Relaxed crystal structures

CeRuOs (Imma), relaxed in r2SCAN:
{"group": "Imma", "cell": {"a": 4.991, "b": 5.503, "c": 7.894}, "sites": [["Ce", "4e", 0, 0.25, 0.6246], ["Ru", "4a", 0, 0, 0], ["Os", "4c", 0.25, 0.25, 0.25]]}

Ce2Ir5B2 (R-3m), relaxed in r2SCAN:
{"group": "R-3m", "cell": {"a": 5.492, "c": 31.444}, "sites": [["Ce", "6c", 0, 0, 0.0501], ["Ce", "6c", 0, 0, 0.1524], ["Ir", "3b", 0, 0, 0.5], ["B", "6c", 0, 0, 0.2833], ["B", "6c", 0, 0, 0.3823], ["Ir", "9e", 0.5, 0, 0], ["Ir", "18h", 0.4973, 0.5027, 0.0957]]}

Ce2Co5B2 (R-3m), relaxed in r2SCAN:
{"group": "R-3m", "cell": {"a": 5.071, "c": 29.528}, "sites": [["Ce", "6c", 0, 0, 0.052], ["Ce", "6c", 0, 0, 0.154], ["Co", "3b", 0, 0, 0.5], ["B", "6c", 0, 0, 0.2833], ["B", "6c", 0, 0, 0.3818], ["Co", "9e", 0.5, 0, 0], ["Co", "18h", 0.4965, 0.5035, 0.0957]]}

Ce2Os6B (Fm-3m), relaxed in r2SCAN:
{"group": "Fm-3m", "cell": {"a": 8.252}, "sites": [["Ce", "8c", 0.25, 0.25, 0.25], ["Os", "24e", 0.2602, 0, 0], ["B", "4a", 0, 0, 0]]}

Ce4Co3Ir7B4 (R-3m), relaxed in r2SCAN:
{"group": "R-3m", "cell": {"a": 5.389, "c": 30.92}, "sites": [["Ce", "6c", 0, 0, 0.0468], ["Ce", "6c", 0, 0, 0.1515], ["Ir", "3b", 0, 0, 0.5], ["B", "6c", 0, 0, 0.2877], ["B", "6c", 0, 0, 0.3778], ["Co", "9e", 0.5, 0, 0], ["Ir", "18h", 0.4977, 0.5023, 0.0932]]}
